Relaxed crystal structures

AcOF (R-3m), relaxed in r2SCAN+rVV10:
{"group": "R-3m", "cell": {"a": 4.183, "c": 20.856}, "sites": [["Ac", "6c", 0, 0, 0.2425], ["O", "6c", 0, 0, 0.1227], ["F", "6c", 0, 0, 0.3705]]}

TiOF2 (P3121), relaxed in r2SCAN+rVV10:
{"group": "P3_121", "cell": {"a": 5.394, "c": 6.509}, "sites": [["Ti", "3a", 0.3033, 0, "1/3"], ["O", "3b", 0.8175, 0, "5/6"], ["F", "6c", 0.6902, 0.1924, 0.4791]]}

HfOF2 (I4122), relaxed in r2SCAN+rVV10:
{"group": "I4_122", "cell": {"a": 7.799, "c": 10.797}, "sites": [["Hf", "8f", 0.0149, 0.25, 0.125], ["O", "8d", 0.1729, 0.1729, 0], ["F", "8e", -0.1892, 0.1892, 0], ["F", "8c", 0, 0, 0.1913]]}

Ba3(O2)F4 (C2/m), relaxed in r2SCAN+rVV10:
{"group": "C2/m", "cell": {"a": 7.664, "b": 4.129, "c": 10.922, "beta": 107.51}, "sites": [["Ba", "2a", 0, 0, 0], ["Ba", "4i", 0.8192, 0, 0.3481], ["F", "4i", 0.7125, 0, 0.0917], ["F", "4i", 0.1067, 0, 0.2553], ["O", "4i", 0.5638, 0, 0.4613]]}

Ra3(O2)F4 (C2/m), relaxed in r2SCAN+rVV10:
{"group": "C2/m", "cell": {"a": 7.894, "b": 4.254, "c": 11.236, "beta": 107.12}, "sites": [["Ra", "2a", 0, 0, 0], ["Ra", "4i", 0.818, 0, 0.3485], ["F", "4i", 0.7125, 0, 0.0923], ["F", "4i", 0.1051, 0, 0.2553], ["O", "4i", 0.564, 0, 0.4634]]}

Ra5O(O2)F6 (Cm), relaxed in r2SCAN+rVV10:
{"group": "Cm", "cell": {"a": 7.761, "b": 4.252, "c": 17.888, "beta": 100.97}, "sites": [["Ra", "2a", 0.33, 0, 0], ["Ra", "2a", 0.0952, 0, 0.214], ["Ra", "2a", 0.8604, 0, 0.4287], ["Ra", "2a", 0.1751, 0, 0.6158], ["Ra", "2a", 0.9417, 0, 0.8297], ["F", "2a", 0.0311, 0, 0.0565], ["F", "2a", 0.3977, 0, 0.157], ["F", "2a", 0.7928, 0, 0.2717], ["F", "2a", 0.1626, 0, 0.3705], ["F", "2a", 0.8729, 0, 0.6742], ["F", "2a", 0.2404, 0, 0.7723], ["O", "2a", 0.5892, 0, 0.5002], ["O", "2a", 0.4463, 0, 0.5442], ["O", "2a", 0.6363, 0, 0.9148]]}

Ra3(O2)F4 (Immm), relaxed in r2SCAN+rVV10:
{"group": "Immm", "cell": {"a": 4.496, "b": 14.837, "c": 5.673}, "sites": [["Ra", "2a", 0, 0, 0], ["Ra", "4g", 0, 0.3257, 0], ["F", "8l", 0, 0.1621, 0.2385], ["O", "4j", 0.5, 0, 0.6344]]}

Ra3(O2)F4 (P21/c), relaxed in r2SCAN+rVV10:
{"group": "P2_1/c", "cell": {"a": 11.051, "b": 4.516, "c": 7.446, "beta": 100.07}, "sites": [["Ra", "2a", 0, 0, 0], ["Ra", "4e", 0.3445, 0.9684, 0.7529], ["F", "4e", 0.091, -0.0057, 0.6849], ["F", "4e", 0.2521, 0.018, 0.0704], ["O", "4e", 0.4594, 0.108, 0.4458]]}
